Relaxed crystal structures

MnPdF4 (R-3), relaxed in r2SCAN+U:
{"group": "R-3", "cell": {"a": 7.48, "c": 18.29}, "sites": [["Pd", "3a", 0, 0, 0], ["Pd", "9d", 0.5, 0, 0.5], ["Mn", "3b", 0, 0, 0.5], ["Mn", "9e", 0.5, 0, 0], ["F", "6c", 0, 0, 0.17], ["F", "6c", 0, 0, 0.3294], ["F", "18f", 0.2791, 0.0475, 0.0551], ["F", "18f", 0.2671, 0.0438, 0.5583]]}

Mn2Sc2SiF6 (Fd-3m), relaxed in r2SCAN+U:
{"group": "Fd-3m", "origin": 2, "cell": {"a": 11.225}, "sites": [["Sc", "16c", 0, 0, 0], ["Mn", "16d", 0.5, 0.5, 0.5], ["Si", "8b", 0.375, 0.375, 0.375], ["F", "48f", 0.298, 0.125, 0.125]]}

Li6Mn4TeF12 (I-43m), relaxed in r2SCAN+U:
{"group": "I-43m", "cell": {"a": 8.926}, "sites": [["Li", "12d", 0.25, 0.5, 0], ["Mn", "8c", 0.1781, 0.1781, 0.1781], ["Te", "2a", 0, 0, 0], ["F", "24g", 0.1478, 0.1478, 0.3982]]}

CoMnF6 (P-1), relaxed in r2SCAN+U:
{"group": "P-1", "cell": {"a": 7.338, "b": 7.363, "c": 7.482, "alpha": 89.4, "beta": 89.25, "gamma": 60.34}, "sites": [["Co", "1a", 0, 0, 0], ["Co", "1c", 0, 0.5, 0], ["Co", "1d", 0.5, 0, 0], ["Mn", "1b", 0, 0, 0.5], ["Mn", "1f", 0.5, 0, 0.5], ["Mn", "1g", 0, 0.5, 0.5], ["F", "2i", 0.031, 0.0335, 0.76], ["F", "2i", 0.036, 0.4346, 0.7469], ["F", "2i", 0.0815, 0.7269, 0.5386], ["F", "2i", 0.0826, 0.6989, 0.9635], ["F", "2i", 0.2751, 0.309, 0.4597], ["F", "2i", 0.2902, 0.9219, 0.0385], ["F", "2i", 0.2927, 0.2779, 0.0333], ["F", "2i", 0.2939, 0.9246, 0.4618], ["F", "2i", 0.4387, 0.0258, 0.7426]]}

MnFeF6 (P-3), relaxed in HSE06:
{"group": "P-3", "cell": {"a": 7.492, "c": 7.62}, "sites": [["Fe", "3e", 0.5, 0, 0], ["Mn", "3f", 0.5, 0, 0.5], ["F", "6g", 0.4253, 0.2127, 0.0178], ["F", "6g", 0.4221, 0.2301, 0.4803], ["F", "6g", 0.482, 0.9677, 0.2517]]}
